Relaxed crystal structures

TaNbS4 (P-6m2), relaxed in vdW-DF-cx:
{"group": "P-6m2", "cell": {"a": 3.304, "c": 12.068}, "sites": [["Nb", "1a", 0, 0, 0], ["Ta", "1d", "1/3", "2/3", 0.5], ["S", "2h", "1/3", "2/3", 0.13], ["S", "2i", "2/3", "1/3", 0.3703]]}

HfNb2Te9 (P21/m), relaxed in vdW-DF-cx:
{"group": "P2_1/m", "cell": {"a": 5.89, "b": 11.154, "c": 9.944, "beta": 97.8}, "sites": [["Hf", "2e", 0.2898, 0.25, 0.6714], ["Nb", "4f", 0.2887, 0.5865, 0.6687], ["Te", "2e", 0.7622, 0.25, 0.553], ["Te", "4f", 0.7622, 0.5815, 0.5527], ["Te", "2e", 0.4289, 0.25, 0.1653], ["Te", "2e", 0.9151, 0.25, 0.1626], ["Te", "4f", 0.4272, 0.579, 0.162], ["Te", "4f", 0.9158, 0.5792, 0.1609]]}

TiNb2S9 (P21/m), relaxed in vdW-DF-cx:
{"group": "P2_1/m", "cell": {"a": 14.56, "b": 3.337, "c": 8.778, "beta": 97.39}, "sites": [["Nb", "2e", 0.0969, 0.25, 0.6615], ["Nb", "2e", 0.4284, 0.25, 0.662], ["Ti", "2e", 0.7629, 0.25, 0.6674], ["S", "2e", 0.2536, 0.25, 0.5456], ["S", "2e", 0.5877, 0.25, 0.5537], ["S", "2e", 0.9206, 0.25, 0.5539], ["S", "2e", 0.148, 0.25, 0.1719], ["S", "2e", 0.4794, 0.25, 0.1688], ["S", "2e", 0.8115, 0.25, 0.1674], ["S", "2e", 0.3005, 0.25, 0.1697], ["S", "2e", 0.6368, 0.25, 0.1667], ["S", "2e", 0.968, 0.25, 0.1671]]}

HfNb2S9 (P21/m), relaxed in vdW-DF-cx:
{"group": "P2_1/m", "cell": {"a": 14.626, "b": 3.402, "c": 8.836, "beta": 97.5}, "sites": [["Nb", "2e", 0.0963, 0.25, 0.6614], ["Nb", "2e", 0.4296, 0.25, 0.6625], ["Hf", "2e", 0.7636, 0.25, 0.6752], ["S", "2e", 0.254, 0.25, 0.5487], ["S", "2e", 0.5858, 0.25, 0.5512], ["S", "2e", 0.9222, 0.25, 0.5517], ["S", "2e", 0.1401, 0.25, 0.1624], ["S", "2e", 0.4779, 0.25, 0.1698], ["S", "2e", 0.8124, 0.25, 0.1718], ["S", "2e", 0.3068, 0.25, 0.1607], ["S", "2e", 0.6362, 0.25, 0.1713], ["S", "2e", 0.9688, 0.25, 0.1697]]}

ScTaNb4S18 (Pm), relaxed in vdW-DF-cx:
{"group": "Pm", "cell": {"a": 14.914, "b": 3.357, "c": 8.908, "beta": 97.12}, "sites": [["Nb", "1a", 0.0963, 0, 0.6614], ["Nb", "1a", 0.4261, 0, 0.6586], ["Sc", "1a", 0.7611, 0, 0.6793], ["S", "1a", 0.253, 0, 0.5501], ["S", "1a", 0.5827, 0, 0.5656], ["S", "1a", 0.9254, 0, 0.5698], ["S", "1a", 0.1359, 0, 0.1911], ["S", "1a", 0.3159, 0, 0.1874], ["S", "1a", 0.4859, 0, 0.1779], ["S", "1a", 0.6326, 0, 0.1849], ["S", "1a", 0.8188, 0, 0.1902], ["S", "1a", 0.962, 0, 0.1801], ["Nb", "1b", 0.9059, 0.5, 0.3587], ["Nb", "1b", 0.5705, 0.5, 0.3541], ["Ta", "1b", 0.2365, 0.5, 0.3278], ["S", "1b", 0.7456, 0.5, 0.4617], ["S", "1b", 0.4101, 0.5, 0.4496], ["S", "1b", 0.0807, 0.5, 0.4524], ["S", "1b", 0.8463, 0.5, 0.8612], ["S", "1b", 0.708, 0.5, 0.8707], ["S", "1b", 0.5098, 0.5, 0.8356], ["S", "1b", 0.3731, 0.5, 0.843], ["S", "1b", 0.1787, 0.5, 0.8426], ["S", "1b", 0.0417, 0.5, 0.8432]]}

HfNb2S9 (P21/m), no spin, relaxed in vdW-DF-cx:
{"group": "P2_1/m", "cell": {"a": 8.836, "b": 3.402, "c": 14.623, "beta": 97.48}, "sites": [["Hf", "2e", 0.1751, 0.25, 0.2635], ["Nb", "2e", 0.1612, 0.25, 0.5963], ["Nb", "2e", 0.1622, 0.25, 0.9295], ["S", "2e", 0.0488, 0.25, 0.754], ["S", "2e", 0.0513, 0.25, 0.0858], ["S", "2e", 0.0518, 0.25, 0.4222], ["S", "2e", 0.6603, 0.25, 0.8065], ["S", "2e", 0.6625, 0.25, 0.6403], ["S", "2e", 0.6693, 0.25, 0.4685], ["S", "2e", 0.6699, 0.25, 0.978], ["S", "2e", 0.671, 0.25, 0.1359], ["S", "2e", 0.6718, 0.25, 0.3125]]}

HfNb2S9 (P21/m), relaxed in rVV10:
{"group": "P2_1/m", "cell": {"a": 14.951, "b": 3.473, "c": 9.031, "beta": 96.97}, "sites": [["Nb", "2e", 0.0953, 0.25, 0.6573], ["Nb", "2e", 0.4282, 0.25, 0.6583], ["Hf", "2e", 0.7626, 0.25, 0.6748], ["S", "2e", 0.2536, 0.25, 0.5465], ["S", "2e", 0.5855, 0.25, 0.5516], ["S", "2e", 0.9221, 0.25, 0.552], ["S", "2e", 0.1448, 0.25, 0.1633], ["S", "2e", 0.484, 0.25, 0.1714], ["S", "2e", 0.8174, 0.25, 0.1741], ["S", "2e", 0.3053, 0.25, 0.1609], ["S", "2e", 0.6344, 0.25, 0.1725], ["S", "2e", 0.9661, 0.25, 0.1704]]}

InTa2Nb6S24 (C2/m), relaxed in vdW-DF-cx:
{"group": "A2/m", "cell": {"a": 4.889, "b": 3.31, "c": 74.098, "beta": 92.02}, "sites": [["In", "2a", 0, 0, 0], ["S", "4i", 0.2721, 0, 0.5342], ["S", "4i", 0.7619, 0, 0.5342], ["Ta", "4i", 0.5276, 0, 0.054], ["S", "4i", 0.0347, 0, 0.0674], ["S", "4i", 0.5409, 0, 0.5794], ["Nb", "4i", 0.0483, 0, 0.5932], ["S", "4i", 0.3012, 0, 0.1128], ["S", "4i", 0.8178, 0, 0.1129], ["S", "4i", 0.0806, 0, 0.652], ["S", "4i", 0.5656, 0, 0.6519], ["Nb", "4i", 0.3343, 0, 0.1715], ["S", "4i", 0.8418, 0, 0.1852], ["S", "4i", 0.3481, 0, 0.6972], ["Nb", "4i", 0.8556, 0, 0.7109], ["S", "4i", 0.6245, 0, 0.2305], ["S", "4i", 0.1091, 0, 0.2303]]}

NbS3 (P21/m), relaxed in vdW-DF-cx:
{"group": "P2_1/m", "cell": {"a": 4.889, "b": 3.318, "c": 8.825, "beta": 97.95}, "sites": [["Nb", "2e", 0.2917, 0.25, 0.6663], ["S", "2e", 0.7626, 0.25, 0.5507], ["S", "2e", 0.4251, 0.25, 0.1678], ["S", "2e", 0.9073, 0.25, 0.1667]]}

HfTiNb4S18 (Pm), relaxed in vdW-DF-cx:
{"group": "Pm", "cell": {"a": 14.602, "b": 3.371, "c": 8.815, "beta": 97.54}, "sites": [["Nb", "1a", 0.0969, 0, 0.6615], ["Nb", "1a", 0.4306, 0, 0.6628], ["Ti", "1a", 0.764, 0, 0.6682], ["S", "1a", 0.2551, 0, 0.5519], ["S", "1a", 0.5896, 0, 0.5545], ["S", "1a", 0.9206, 0, 0.5546], ["S", "1a", 0.1401, 0, 0.1635], ["S", "1a", 0.3085, 0, 0.1615], ["S", "1a", 0.4782, 0, 0.1715], ["S", "1a", 0.6384, 0, 0.1726], ["S", "1a", 0.8117, 0, 0.1721], ["S", "1a", 0.9691, 0, 0.1693], ["Nb", "1b", 0.9036, 0.5, 0.3396], ["Nb", "1b", 0.5722, 0.5, 0.3389], ["Hf", "1b", 0.2374, 0.5, 0.3261], ["S", "1b", 0.7473, 0.5, 0.4573], ["S", "1b", 0.4161, 0.5, 0.4496], ["S", "1b", 0.0776, 0.5, 0.4486], ["S", "1b", 0.8526, 0.5, 0.8283], ["S", "1b", 0.7015, 0.5, 0.8303], ["S", "1b", 0.5214, 0.5, 0.8329], ["S", "1b", 0.3669, 0.5, 0.8341], ["S", "1b", 0.1874, 0.5, 0.8326], ["S", "1b", 0.034, 0.5, 0.8329]]}
